Relaxed surfaces of InSb4Te7 (P-3m1)

Miller indices refer to the conventional cell with roughly a = 4.4 Å, c = 24.2 Å. A slab's termination, or an adsorbate's site, needn't be the most stable one. Unless it was free, the lattice is the bulk crystal's, which may come from another functional.

A (0001) slab (1 In, 4 Sb and 7 Te atoms), relaxed in RPBE with the first 8 atoms held:
12
Lattice="4.2846 0 0 -2.1423 3.7105 0 0 0 35.8186" pbc="T T F"
Te 0 2.474 10.898
In 0 0 12.777
Te 2.142 1.237 14.657
Sb 0 2.474 16.651
Te 0 0 18.384
Te 2.142 1.237 21.198
Sb 0 2.474 22.926
Te 0 0 24.923
Te 0 0 7.092
Sb 2.142 1.237 8.828
Sb 2.142 1.237 26.982
Te 0 2.474 28.716

A (0001) slab with H added as an adsorbate (1 H, 3 In, 12 Sb and 21 Te atoms), relaxed in RPBE with the first 30 atoms held:
37
Lattice="0 7.4211 0 -6.4268 3.7105 0 0 0 35.8186" pbc="T T F"
Te -4.285 2.474 5.852
Te 0 2.474 5.852
Te -2.142 6.184 5.852
Sb -2.142 1.237 7.586
Sb -4.285 4.947 7.586
Sb 0 4.947 7.586
Te 0 0 9.645
Te -2.142 3.711 9.645
Te -4.285 7.421 9.645
Sb -4.285 2.474 11.643
Sb 0 2.474 11.643
Sb -2.142 6.184 11.643
Te -2.142 1.237 13.371
Te -4.285 4.947 13.371
Te 0 4.947 13.371
Te 0 0 16.184
Te -2.142 3.711 16.184
Te -4.285 7.421 16.184
Sb -4.285 2.474 17.917
Sb 0 2.474 17.917
Sb -2.142 6.184 17.917
Te -2.142 1.237 19.912
Te -4.285 4.947 19.912
Te 0 4.947 19.912
In 0 0 21.791
In -2.142 3.711 21.791
In -4.285 7.421 21.791
Te -4.285 2.474 23.671
Te 0 2.474 23.671
Te -2.142 6.184 23.671
Sb -4.396 5.012 25.484
Sb -2.156 8.591 25.773
Sb -6.375 8.704 25.773
Te -4.268 7.414 27.454
Te -6.413 11.121 27.454
Te -2.005 3.631 27.721
H -0.701 2.878 28.499

A (0001) slab with H added as an adsorbate (1 H, 3 In, 12 Sb and 21 Te atoms), relaxed in RPBE with the first 30 atoms held:
37
Lattice="0 7.4211 0 -6.4268 3.7105 0 0 0 35.8186" pbc="T T F"
Te -4.285 2.474 5.852
Te 0 2.474 5.852
Te -2.142 6.184 5.852
Sb -2.142 1.237 7.586
Sb -4.285 4.947 7.586
Sb 0 4.947 7.586
Te 0 0 9.645
Te -2.142 3.711 9.645
Te -4.285 7.421 9.645
Sb -4.285 2.474 11.643
Sb 0 2.474 11.643
Sb -2.142 6.184 11.643
Te -2.142 1.237 13.371
Te -4.285 4.947 13.371
Te 0 4.947 13.371
Te 0 0 16.184
Te -2.142 3.711 16.184
Te -4.285 7.421 16.184
Sb -4.285 2.474 17.917
Sb 0 2.474 17.917
Sb -2.142 6.184 17.917
Te -2.142 1.237 19.912
Te -4.285 4.947 19.912
Te 0 4.947 19.912
In 0 0 21.791
In -2.142 3.711 21.791
In -4.285 7.421 21.791
Te -4.285 2.474 23.671
Te 0 2.474 23.671
Te -2.142 6.184 23.671
Sb -2.142 1.237 25.697
Sb 0 4.947 25.697
Sb -4.285 4.947 27.178
Te -1.687 3.448 27.652
Te -0.455 7.158 27.652
Te -4.285 7.946 27.652
H -4.285 4.947 28.911

A (0001) slab with H added as an adsorbate (1 H, 3 In, 12 Sb and 21 Te atoms), relaxed in RPBE with the first 30 atoms held:
37
Lattice="0 7.4211 0 -6.4268 3.7105 0 0 0 35.8186" pbc="T T F"
Te -4.285 2.474 5.852
Te 0 2.474 5.852
Te -2.142 6.184 5.852
Sb -2.142 1.237 7.586
Sb -4.285 4.947 7.586
Sb 0 4.947 7.586
Te 0 0 9.645
Te -2.142 3.711 9.645
Te -4.285 7.421 9.645
Sb -4.285 2.474 11.643
Sb 0 2.474 11.643
Sb -2.142 6.184 11.643
Te -2.142 1.237 13.371
Te -4.285 4.947 13.371
Te 0 4.947 13.371
Te 0 0 16.184
Te -2.142 3.711 16.184
Te -4.285 7.421 16.184
Sb -4.285 2.474 17.917
Sb 0 2.474 17.917
Sb -2.142 6.184 17.917
Te -2.142 1.237 19.912
Te -4.285 4.947 19.912
Te 0 4.947 19.912
In 0 0 21.791
In -2.142 3.711 21.791
In -4.285 7.421 21.791
Te -4.285 2.474 23.671
Te 0 2.474 23.671
Te -2.142 6.184 23.671
Sb -4.159 4.875 25.571
Sb -2.047 1.231 25.713
Sb -6.374 8.579 25.713
Te -2.147 3.713 27.419
Te -6.361 3.879 27.542
Te -4.398 7.28 27.542
H -5.593 5.703 27.857

A (0001) slab with OH added as an adsorbate (1 H, 3 In, 1 O, 12 Sb and 21 Te atoms), relaxed in RPBE with the first 30 atoms held:
38
Lattice="0 7.4211 0 -6.4268 3.7105 0 0 0 35.8186" pbc="T T F"
Te -4.285 2.474 5.852
Te 0 2.474 5.852
Te -2.142 6.184 5.852
Sb -2.142 1.237 7.586
Sb -4.285 4.947 7.586
Sb 0 4.947 7.586
Te 0 0 9.645
Te -2.142 3.711 9.645
Te -4.285 7.421 9.645
Sb -4.285 2.474 11.643
Sb 0 2.474 11.643
Sb -2.142 6.184 11.643
Te -2.142 1.237 13.371
Te -4.285 4.947 13.371
Te 0 4.947 13.371
Te 0 0 16.184
Te -2.142 3.711 16.184
Te -4.285 7.421 16.184
Sb -4.285 2.474 17.917
Sb 0 2.474 17.917
Sb -2.142 6.184 17.917
Te -2.142 1.237 19.912
Te -4.285 4.947 19.912
Te 0 4.947 19.912
In 0 0 21.791
In -2.142 3.711 21.791
In -4.285 7.421 21.791
Te -4.285 2.474 23.671
Te 0 2.474 23.671
Te -2.142 6.184 23.671
Sb -0.017 4.947 25.704
Sb -2.151 8.644 25.704
Sb -4.337 4.917 27.208
Te -1.708 3.459 27.637
Te -4.286 7.923 27.637
Te -0.493 7.136 27.667
O -4.465 4.843 29.233
H -3.693 5.289 29.627

A (0001) slab with OH added as an adsorbate (1 H, 3 In, 1 O, 12 Sb and 21 Te atoms), relaxed in RPBE with the first 30 atoms held:
38
Lattice="0 7.4211 0 -6.4268 3.7105 0 0 0 35.8186" pbc="T T F"
Te 0 0 5.842
Te -2.142 3.711 5.842
Te -4.285 7.421 5.842
Sb -2.142 1.237 7.578
Sb -4.285 4.947 7.578
Sb 0 4.947 7.578
Te -4.285 2.474 9.648
Te 0 2.474 9.648
Te -2.142 6.184 9.648
In 0 0 11.527
In -2.142 3.711 11.527
In -4.285 7.421 11.527
Te -2.142 1.237 13.407
Te -4.285 4.947 13.407
Te 0 4.947 13.407
Sb -4.285 2.474 15.401
Sb 0 2.474 15.401
Sb -2.142 6.184 15.401
Te 0 0 17.134
Te -2.142 3.711 17.134
Te -4.285 7.421 17.134
Te -2.142 1.237 19.948
Te -4.285 4.947 19.948
Te 0 4.947 19.948
Sb -4.285 2.474 21.676
Sb 0 2.474 21.676
Sb -2.142 6.184 21.676
Te 0 0 23.673
Te -2.142 3.711 23.673
Te -4.285 7.421 23.673
Sb -6.421 8.645 25.652
Sb -2.148 8.645 25.652
Sb -4.285 4.896 27.303
Te -0.439 2.729 27.633
Te -1.703 6.44 27.633
Te -4.285 9.332 27.656
O -4.285 4.75 29.322
H -4.285 5.639 29.72

A (0001) slab (3 In, 12 Sb and 21 Te atoms), relaxed in RPBE with the first 30 atoms held:
36
Lattice="0 7.4211 0 -6.4268 3.7105 0 0 0 35.8186" pbc="T T F"
Te -4.285 2.474 5.852
Te 0 2.474 5.852
Te -2.142 6.184 5.852
Sb -2.142 1.237 7.586
Sb -4.285 4.947 7.586
Sb 0 4.947 7.586
Te 0 0 9.645
Te -2.142 3.711 9.645
Te -4.285 7.421 9.645
Sb -4.285 2.474 11.643
Sb 0 2.474 11.643
Sb -2.142 6.184 11.643
Te -2.142 1.237 13.371
Te -4.285 4.947 13.371
Te 0 4.947 13.371
Te 0 0 16.184
Te -2.142 3.711 16.184
Te -4.285 7.421 16.184
Sb -4.285 2.474 17.917
Sb 0 2.474 17.917
Sb -2.142 6.184 17.917
Te -2.142 1.237 19.912
Te -4.285 4.947 19.912
Te 0 4.947 19.912
In 0 0 21.791
In -2.142 3.711 21.791
In -4.285 7.421 21.791
Te -4.285 2.474 23.671
Te 0 2.474 23.671
Te -2.142 6.184 23.671
Sb -2.142 1.239 25.73
Sb -4.285 4.947 25.742
Sb -6.424 8.657 25.73
Te -2.136 3.708 27.472
Te -4.283 7.427 27.472
Te -0.002 7.42 27.474

A (0001) slab with CO added as an adsorbate (1 C, 3 In, 1 O, 12 Sb and 21 Te atoms), relaxed in RPBE with the first 30 atoms held:
38
Lattice="0 7.4211 0 -6.4268 3.7105 0 0 0 35.8186" pbc="T T F"
Te -4.285 2.474 5.852
Te 0 2.474 5.852
Te -2.142 6.184 5.852
Sb -2.142 1.237 7.586
Sb -4.285 4.947 7.586
Sb 0 4.947 7.586
Te 0 0 9.645
Te -2.142 3.711 9.645
Te -4.285 7.421 9.645
Sb -4.285 2.474 11.643
Sb 0 2.474 11.643
Sb -2.142 6.184 11.643
Te -2.142 1.237 13.371
Te -4.285 4.947 13.371
Te 0 4.947 13.371
Te 0 0 16.184
Te -2.142 3.711 16.184
Te -4.285 7.421 16.184
Sb -4.285 2.474 17.917
Sb 0 2.474 17.917
Sb -2.142 6.184 17.917
Te -2.142 1.237 19.912
Te -4.285 4.947 19.912
Te 0 4.947 19.912
In 0 0 21.791
In -2.142 3.711 21.791
In -4.285 7.421 21.791
Te -4.285 2.474 23.671
Te 0 2.474 23.671
Te -2.142 6.184 23.671
Sb -4.283 4.947 25.737
Sb 0 4.947 25.736
Sb -2.143 8.658 25.737
Te 0 -0.001 27.473
Te -2.142 3.71 27.475
Te -4.285 7.421 27.475
O -0.059 1.195 31.961
C -0.021 0.082 32.2

A (0001) slab with CO2H added as an adsorbate (1 C, 1 H, 3 In, 2 O, 12 Sb and 21 Te atoms), relaxed in RPBE with the first 30 atoms held:
40
Lattice="0 7.4211 0 -6.4268 3.7105 0 0 0 35.8186" pbc="T T F"
Te -4.285 2.474 5.852
Te 0 2.474 5.852
Te -2.142 6.184 5.852
Sb -2.142 1.237 7.586
Sb -4.285 4.947 7.586
Sb 0 4.947 7.586
Te 0 0 9.645
Te -2.142 3.711 9.645
Te -4.285 7.421 9.645
Sb -4.285 2.474 11.643
Sb 0 2.474 11.643
Sb -2.142 6.184 11.643
Te -2.142 1.237 13.371
Te -4.285 4.947 13.371
Te 0 4.947 13.371
Te 0 0 16.184
Te -2.142 3.711 16.184
Te -4.285 7.421 16.184
Sb -4.285 2.474 17.917
Sb 0 2.474 17.917
Sb -2.142 6.184 17.917
Te -2.142 1.237 19.912
Te -4.285 4.947 19.912
Te 0 4.947 19.912
In 0 0 21.791
In -2.142 3.711 21.791
In -4.285 7.421 21.791
Te -4.285 2.474 23.671
Te 0 2.474 23.671
Te -2.142 6.184 23.671
Sb -2.237 1.311 25.515
Sb -6.423 8.53 25.747
Sb -4.19 5.007 25.785
Te -2.127 3.69 27.459
Te -4.272 7.417 27.479
Te -6.369 3.708 27.627
C -5.495 3.423 29.736
H -5.189 5.315 29.7
O -5.083 4.567 30.324
O -5.458 9.77 30.266

A (0001) slab with CO2H added as an adsorbate (1 C, 1 H, 3 In, 2 O, 12 Sb and 21 Te atoms), relaxed in RPBE with the first 30 atoms held:
40
Lattice="0 7.4211 0 -6.4268 3.7105 0 0 0 35.8186" pbc="T T F"
Te -4.285 2.474 5.852
Te 0 2.474 5.852
Te -2.142 6.184 5.852
Sb -2.142 1.237 7.586
Sb -4.285 4.947 7.586
Sb 0 4.947 7.586
Te 0 0 9.645
Te -2.142 3.711 9.645
Te -4.285 7.421 9.645
Sb -4.285 2.474 11.643
Sb 0 2.474 11.643
Sb -2.142 6.184 11.643
Te -2.142 1.237 13.371
Te -4.285 4.947 13.371
Te 0 4.947 13.371
Te 0 0 16.184
Te -2.142 3.711 16.184
Te -4.285 7.421 16.184
Sb -4.285 2.474 17.917
Sb 0 2.474 17.917
Sb -2.142 6.184 17.917
Te -2.142 1.237 19.912
Te -4.285 4.947 19.912
Te 0 4.947 19.912
In 0 0 21.791
In -2.142 3.711 21.791
In -4.285 7.421 21.791
Te -4.285 2.474 23.671
Te 0 2.474 23.671
Te -2.142 6.184 23.671
Sb -2.127 1.243 25.693
Sb -6.415 8.668 25.694
Sb -4.272 4.957 27.33
Te -0.443 7.166 27.648
Te -1.654 3.422 27.67
Te -4.291 7.99 27.668
C -4.282 4.94 29.636
O -3.19 5.597 30.129
O -5.122 4.426 30.342
H -3.249 5.555 31.109
